Relaxed surfaces of VO (Pmmn)

Miller indices refer to the conventional cell with roughly a = 3.1 Å, b = 4.3 Å, c = 3.0 Å. A slab's termination, or an adsorbate's site, needn't be the most stable one. Unless it was free, the lattice is the bulk crystal's, which may come from another functional.

A (010) slab with CO added as an adsorbate (1 C, 17 O and 16 V atoms), relaxed in r2SCAN+U with the first 8 atoms held:
34
Lattice="-6.2988 0 0 -3.1494 -5.9152 0 0 0 21.0085" pbc="T T F"
O -5.515 -3.813 6.044
O -2.365 -3.813 6.044
O -5.515 -0.855 6.044
O -2.366 -0.856 6.044
V -7.09 -5.323 6.074
V -3.941 -5.322 6.074
V -7.09 -2.365 6.075
V -3.941 -2.365 6.074
O -7.092 -5.085 8.172
O -3.939 -5.085 8.172
V -5.516 -3.607 8.171
V -2.366 -3.608 8.185
O -7.091 -2.128 8.166
O -3.94 -2.128 8.166
V -5.515 -0.648 8.171
V -2.366 -0.647 8.17
V -7.093 -5.286 10.338
V -3.936 -5.286 10.338
O -5.514 -3.809 10.336
V -7.091 -2.337 10.323
V -3.938 -2.337 10.324
O -5.514 -0.85 10.337
O -2.365 -0.846 10.336
O -2.365 -3.792 10.381
O -7.096 -5.107 12.446
O -3.934 -5.107 12.447
V -5.515 -3.608 12.436
O -7.1 -2.157 12.419
O -3.929 -2.157 12.419
V -5.515 -0.654 12.438
V -2.365 -0.653 12.439
V -2.365 -3.63 12.585
C -2.367 -3.567 14.6
O -2.371 -3.505 15.746

A (010) slab with H2O added as an adsorbate (2 H, 17 O and 16 V atoms), relaxed in r2SCAN+U with the first 8 atoms held:
35
Lattice="-6.2988 0 0 -3.1494 -5.9152 0 0 0 21.0085" pbc="T T F"
O -5.515 -3.813 6.044
O -2.365 -3.813 6.044
O -5.515 -0.855 6.044
O -2.366 -0.856 6.044
V -7.09 -5.323 6.074
V -3.941 -5.322 6.074
V -7.09 -2.365 6.075
V -3.941 -2.365 6.074
O -7.09 -5.083 8.17
O -3.941 -5.082 8.17
V -5.515 -3.6 8.169
V -2.366 -3.6 8.17
O -7.089 -2.125 8.178
O -3.941 -2.125 8.177
V -5.515 -0.646 8.173
V -2.366 -0.646 8.17
V -7.091 -5.268 10.332
V -3.939 -5.268 10.332
O -5.515 -3.788 10.334
O -2.366 -3.789 10.323
V -7.092 -2.313 10.348
V -3.938 -2.313 10.347
O -5.515 -0.833 10.345
O -2.366 -0.836 10.336
V -5.514 -3.542 12.424
V -5.514 -0.562 12.44
V -2.366 -0.553 12.418
O -7.079 -5.052 12.454
O -3.95 -5.053 12.454
V -2.365 -3.565 12.472
O -7.086 -2.085 12.493
O -3.943 -2.085 12.491
H -3.115 -2.534 14.535
H -1.584 -2.532 14.5
O -2.346 -3.115 14.659

A (010) slab with H2O added as an adsorbate (2 H, 17 O and 16 V atoms), relaxed in r2SCAN+U with the first 8 atoms held:
35
Lattice="-6.2988 0 0 -3.1494 -5.9152 0 0 0 21.0085" pbc="T T F"
O -5.515 -3.813 6.044
O -2.365 -3.813 6.044
O -5.515 -0.855 6.044
O -2.366 -0.856 6.044
V -7.09 -5.323 6.074
V -3.941 -5.322 6.074
V -7.09 -2.365 6.075
V -3.941 -2.365 6.074
O -7.09 -5.082 8.17
O -3.94 -5.083 8.172
V -5.514 -3.603 8.171
V -2.365 -3.603 8.17
O -7.09 -2.127 8.181
O -3.94 -2.125 8.171
V -5.516 -0.646 8.171
V -2.366 -0.643 8.174
V -7.085 -5.277 10.333
V -3.938 -5.277 10.337
O -5.515 -3.792 10.338
O -2.359 -3.792 10.336
V -7.09 -2.311 10.35
V -3.935 -2.318 10.335
O -5.518 -0.841 10.337
O -2.365 -0.829 10.335
V -5.493 -3.58 12.437
V -2.358 -3.568 12.431
V -5.463 -0.597 12.426
O -7.085 -5.062 12.452
O -3.91 -5.069 12.462
O -7.058 -2.123 12.52
O -3.93 -2.123 12.454
V -2.353 -0.612 12.482
H -1.19 -1.49 14.242
O -1.862 -0.906 14.667
H -1.378 -0.11 14.91

A (010) slab with H2O added as an adsorbate (2 H, 17 O and 16 V atoms), relaxed in r2SCAN+U with the first 8 atoms held:
35
Lattice="-6.2988 0 0 -3.1494 -5.9152 0 0 0 21.0085" pbc="T T F"
O -5.515 -3.813 6.044
O -2.365 -3.813 6.044
O -5.515 -0.855 6.044
O -2.366 -0.856 6.044
V -7.09 -5.323 6.074
V -3.941 -5.322 6.074
V -7.09 -2.365 6.075
V -3.941 -2.365 6.074
O -7.089 -5.083 8.171
O -3.94 -5.083 8.171
V -5.514 -3.601 8.168
V -2.366 -3.602 8.172
O -7.089 -2.126 8.18
O -3.94 -2.125 8.174
V -5.514 -0.646 8.173
V -2.365 -0.646 8.171
V -7.089 -5.268 10.333
V -3.937 -5.267 10.335
O -5.515 -3.787 10.333
O -2.364 -3.788 10.328
V -7.088 -2.312 10.349
V -3.936 -2.312 10.343
O -5.515 -0.832 10.344
O -2.36 -0.836 10.335
V -5.495 -3.546 12.425
V -5.501 -0.564 12.44
V -2.366 -0.559 12.418
O -7.07 -5.054 12.453
O -3.942 -5.056 12.458
V -2.362 -3.57 12.479
O -7.071 -2.085 12.507
O -3.938 -2.086 12.473
H -1.414 -2.509 14.259
O -2.077 -3.119 14.655
H -2.845 -2.565 14.843

A (010) slab (16 O and 16 V atoms), relaxed in r2SCAN+U with the first 8 atoms held:
32
Lattice="-6.2988 0 0 -3.1494 -5.9152 0 0 0 21.0085" pbc="T T F"
O -5.515 -3.813 6.044
O -2.365 -3.813 6.044
O -5.515 -0.855 6.044
O -2.366 -0.856 6.044
V -7.09 -5.323 6.074
V -3.941 -5.322 6.074
V -7.09 -2.365 6.075
V -3.941 -2.365 6.074
O -7.09 -5.086 8.172
O -3.941 -5.086 8.173
V -5.515 -3.606 8.171
V -2.366 -3.606 8.171
O -7.09 -2.129 8.173
O -3.941 -2.129 8.173
V -5.515 -0.648 8.171
V -2.366 -0.649 8.171
V -7.091 -5.278 10.338
V -3.941 -5.279 10.339
O -5.516 -3.798 10.336
O -2.367 -3.798 10.337
V -7.091 -2.321 10.339
V -3.941 -2.321 10.338
O -5.516 -0.841 10.337
O -2.367 -0.841 10.337
V -5.516 -3.561 12.435
V -2.367 -3.561 12.435
V -5.517 -0.604 12.435
V -2.367 -0.604 12.435
O -7.091 -5.07 12.465
O -3.942 -5.071 12.465
O -7.091 -2.113 12.466
O -3.942 -2.113 12.466
